Relaxed crystal structures

CaMgZnAs2 (P3m1), relaxed in HSE06:
{"group": "P3m1", "cell": {"a": 4.259, "c": 7.063}, "sites": [["Ca", "1a", 0, 0, 0], ["Zn", "1b", "1/3", "2/3", 0.3686], ["As", "1b", "1/3", "2/3", 0.7454], ["Mg", "1c", "2/3", "1/3", 0.6273], ["As", "1c", "2/3", "1/3", 0.2528]]}

LiZnAlAs2 (P-4m2), relaxed in HSE06:
{"group": "P-4m2", "cell": {"a": 4.059, "c": 5.897}, "sites": [["Zn", "1a", 0, 0, 0], ["Li", "1b", 0.5, 0.5, 0], ["Al", "1c", 0.5, 0.5, 0.5], ["As", "2g", 0, 0.5, 0.2572]]}

LiCuZnTe2 (P3m1), relaxed in HSE06:
{"group": "P3m1", "cell": {"a": 4.312, "c": 7.224}, "sites": [["Li", "1a", 0, 0, 0], ["Zn", "1b", "1/3", "2/3", 0.451], ["Te", "1b", "1/3", "2/3", 0.8193], ["Cu", "1c", "2/3", "1/3", 0.6857], ["Te", "1c", "2/3", "1/3", 0.3062]]}

NaCuZnTe2 (P3m1), relaxed in HSE06:
{"group": "P3m1", "cell": {"a": 4.395, "c": 7.814}, "sites": [["Na", "1a", 0, 0, 0], ["Zn", "1b", "1/3", "2/3", 0.3955], ["Te", "1b", "1/3", "2/3", 0.7367], ["Cu", "1c", "2/3", "1/3", 0.749], ["Te", "1c", "2/3", "1/3", 0.2695]]}

LiCuZnTe2 (P-4m2), relaxed in HSE06:
{"group": "P-4m2", "cell": {"a": 4.319, "c": 6.372}, "sites": [["Cu", "1a", 0, 0, 0], ["Li", "1b", 0.5, 0.5, 0], ["Zn", "1c", 0.5, 0.5, 0.5], ["Te", "2g", 0, 0.5, 0.2521]]}

LiCuZnTe2 (P-4m2), no spin, relaxed in HSE06:
{"group": "P-4m2", "cell": {"a": 4.39, "c": 6.302}, "sites": [["Li", "1a", 0, 0, 0], ["Cu", "1b", 0.5, 0.5, 0], ["Zn", "1c", 0.5, 0.5, 0.5], ["Te", "2g", 0, 0.5, 0.2523]]}

LiCuZnTe2 (R3m), relaxed in HSE06:
{"group": "R3m", "cell": {"a": 4.371, "c": 22.561}, "sites": [["Li", "3a", 0, 0, 0.8765], ["Cu", "3a", 0, 0, 0.1243], ["Zn", "3a", 0, 0, 0.3732], ["Te", "3a", 0, 0, 0.4935], ["Te", "3a", 0, 0, 0]]}

LiCuZnTe2 (Cm), relaxed in r2SCAN:
{"group": "Cm", "cell": {"a": 7.439, "b": 4.266, "c": 7.246, "beta": 92.75}, "sites": [["Li", "2a", 0, 0, 0], ["Zn", "2a", 0.3557, 0, 0.4446], ["Te", "2a", 0.326, 0, 0.8074], ["Cu", "2a", 0.6472, 0, 0.6714], ["Te", "2a", 0.6836, 0, 0.2987]]}

LiCuZnTe2 (P-4m2), relaxed in HSE06:
{"group": "P-4m2", "cell": {"a": 4.363, "c": 12.536}, "sites": [["Cu", "2g", 0, 0.5, 0.1323], ["Li", "2g", 0, 0.5, 0.8794], ["Zn", "2g", 0, 0.5, 0.6207], ["Te", "1a", 0, 0, 0], ["Te", "2f", 0.5, 0.5, 0.2535], ["Te", "1d", 0, 0, 0.5]]}

LiCuZnTe2 (R3m), relaxed in r2SCAN:
{"group": "R3m", "cell": {"a": 4.377, "c": 21.069}, "sites": [["Cu", "3a", 0, 0, 0.8731], ["Li", "3a", 0, 0, 0.1286], ["Zn", "3a", 0, 0, 0.3751], ["Te", "3a", 0, 0, 0.5054], ["Te", "3a", 0, 0, -0.0022]]}
